Relaxed point defects in InIrNi6 (Fm-3m)

Each is one defect in a periodic cell, named by the atoms that it adds and removes. Nearby atoms may have rearranged, and its site needn't be the most stable one. Unless it was free, the lattice is the bulk crystal's, which may come from another functional.

One interstitial H atom (HIn8Ir8Ni48, net moment 21.5 μB), relaxed in r2SCAN with the lattice free:
65
Lattice="7.2731 0 -7.2731 -7.2731 -7.2731 0 0 7.2731 -7.2731" pbc="T T T"
Ni -1.806 -1.81 -10.927
Ir 0.012 0.009 -10.925
Ni 1.831 1.826 -10.927
Ir 3.661 3.633 -10.937
Ni -1.806 -3.63 -9.107
Ni -3.599 -1.809 -9.106
Ni 0.012 -1.809 -9.106
Ni -1.806 0.011 -9.106
Ni 1.83 0.009 -9.106
Ni 0.01 1.826 -9.106
Ni 3.651 1.826 -9.107
Ni 1.83 3.62 -9.106
H 1.83 5.464 -9.106
Ni -1.806 -5.446 -7.287
In -3.622 -3.63 -7.285
Ir 0.012 -3.628 -7.288
Ni -5.443 -1.809 -7.263
Ni -1.806 -1.809 -7.286
Ni 1.83 -1.809 -7.288
Ir -3.612 0.022 -7.275
In 0.013 0.008 -7.289
Ir 3.649 0.009 -7.288
Ni -1.806 1.827 -7.287
Ni 1.83 1.826 -7.286
Ir -0.001 3.633 -7.275
Ni -1.806 -7.263 -5.47
Ni -3.624 -5.446 -5.47
Ni 0.011 -5.446 -5.47
Ni -5.443 -3.63 -5.469
Ni -1.806 -3.629 -5.47
Ni 1.831 -3.63 -5.47
Ni -7.263 -1.81 -5.469
Ni -3.622 -1.809 -5.469
Ni 0.01 -1.809 -5.47
Ni 3.651 -1.81 -5.47
Ni -5.442 0.011 -5.469
Ni -1.806 0.01 -5.47
Ni 1.83 0.011 -5.47
Ni -3.623 1.827 -5.47
Ni 0.011 1.827 -5.47
Ni -1.806 3.644 -5.47
In -3.622 -7.261 -3.654
Ni -5.443 -5.445 -3.654
Ni -1.806 -5.446 -3.652
In -7.26 -3.627 -3.651
Ir -3.624 -3.628 -3.652
In 0.009 -3.63 -3.654
Ni -5.443 -1.809 -3.651
Ni -1.807 -1.809 -3.654
Ni 1.83 -1.809 -3.677
In -3.626 0.008 -3.651
Ir -0.001 0.022 -3.664
Ni -1.806 1.827 -3.653
Ni -5.443 -7.239 -1.833
Ni -7.263 -5.445 -1.834
Ni -3.622 -5.445 -1.833
Ni -5.443 -3.627 -1.833
Ni -1.807 -3.63 -1.833
Ni -3.625 -1.809 -1.833
Ni -0.013 -1.809 -1.833
Ni -1.807 0.011 -1.834
In -7.264 -7.261 -0.012
Ni -5.442 -5.445 -0.013
In -3.626 -3.627 -0.016
Ni -1.807 -1.81 -0.013
